Relaxed point defects in HfGe (Pnma)

Each is one defect in a periodic cell, named by the atoms that it adds and removes. Nearby atoms may have rearranged, and its site needn't be the most stable one. Unless it was free, the lattice is the bulk crystal's, which may come from another functional.

Cu in place of one Hf atom (CuGe24Hf23), relaxed in r2SCAN:
48
Lattice="6.9618 -3.9141 -5.3295 6.9618 -3.9141 5.3295 6.9618 -15.6564 0" pbc="T T T"
Hf 8.187 -6.877 -4.629
Ge 10.106 -12.71 -4.512
Ge 13.657 -16.708 -3.57
Ge 6.677 -4.83 -3.552
Hf 11.693 -14.669 -3.408
Hf 11.684 -10.749 -3.386
Hf 4.691 -2.928 -3.392
Hf 16.158 -20.582 -1.952
Hf 9.198 -12.708 -1.986
Hf 9.182 -8.812 -1.964
Ge 14.24 -14.686 -1.868
Ge 7.269 -6.851 -1.867
Ge 14.234 -18.589 -1.791
Ge 7.281 -10.778 -1.849
Ge 10.766 -14.678 -0.883
Ge 17.722 -18.59 -0.849
Ge 10.777 -10.757 -0.842
Ge 10.766 -6.86 -0.846
Ge 3.825 -2.948 -0.841
Hf 12.669 -16.621 -0.747
Hf 12.671 -12.723 -0.735
Hf 5.707 -8.817 -0.737
Hf 12.664 -8.798 -0.738
Hf 5.721 -4.909 -0.742
Hf 15.149 -18.58 0.718
Hf 15.137 -14.68 0.693
Hf 8.192 -10.737 0.693
Hf 8.187 -6.834 0.698
Ge 17.066 -20.532 0.815
Ge 10.036 -16.632 0.759
Ge 10.038 -12.736 0.755
Ge 10.104 -8.801 0.819
Ge 3.138 -4.901 0.821
Cu 8.674 -14.685 1.491
Ge 13.57 -16.665 1.819
Ge 13.557 -12.735 1.818
Ge 6.621 -8.791 1.815
Ge 6.623 -4.843 1.828
Hf 11.648 -14.693 1.931
Hf 11.665 -10.777 1.93
Hf 4.701 -2.928 1.928
Hf 16.163 -20.567 3.348
Hf 9.204 -12.693 3.373
Hf 9.191 -8.807 3.367
Ge 7.286 -6.846 3.491
Ge 14.336 -18.591 3.71
Ge 10.772 -10.76 4.484
Hf 12.648 -16.636 4.58

Cu in place of one Ge atom (CuGe23Hf24), relaxed in r2SCAN:
48
Lattice="6.9618 -3.9141 -5.3295 6.9618 -3.9141 5.3295 6.9618 -15.6564 0" pbc="T T T"
Hf 8.188 -6.83 -4.607
Ge 10.11 -12.745 -4.489
Ge 13.624 -16.728 -3.428
Hf 11.712 -14.703 -3.387
Hf 11.678 -10.769 -3.385
Ge 6.657 -4.799 -3.431
Hf 4.67 -2.936 -3.408
Hf 16.141 -20.518 -1.946
Cu 14.19 -18.591 -1.94
Hf 9.215 -12.728 -1.945
Hf 9.195 -8.807 -1.946
Ge 14.258 -14.688 -1.834
Ge 7.302 -10.774 -1.827
Ge 7.286 -6.841 -1.838
Ge 17.743 -18.601 -0.841
Ge 10.801 -14.689 -0.84
Ge 10.781 -10.759 -0.831
Ge 10.768 -6.832 -0.85
Ge 3.835 -2.934 -0.847
Hf 12.707 -16.66 -0.7
Hf 12.69 -12.714 -0.711
Hf 5.729 -8.819 -0.71
Hf 12.689 -8.797 -0.685
Hf 5.731 -4.876 -0.702
Hf 15.13 -18.589 0.658
Hf 8.224 -14.674 0.671
Hf 15.165 -14.691 0.713
Hf 8.192 -10.784 0.725
Hf 8.19 -6.835 0.707
Ge 17.052 -20.532 0.831
Ge 10.112 -16.637 0.838
Ge 10.118 -12.708 0.847
Ge 10.083 -8.808 0.83
Ge 3.139 -4.888 0.829
Ge 13.592 -16.637 1.85
Ge 13.596 -12.713 1.835
Ge 6.632 -8.81 1.838
Ge 6.622 -4.889 1.847
Hf 11.684 -14.67 1.944
Hf 11.698 -10.737 1.947
Hf 4.718 -2.935 1.944
Hf 16.172 -20.548 3.379
Hf 9.192 -12.753 3.392
Hf 9.203 -8.805 3.389
Ge 14.257 -18.593 3.478
Ge 7.296 -6.841 3.503
Ge 10.782 -10.774 4.491
Hf 12.7 -16.64 4.646
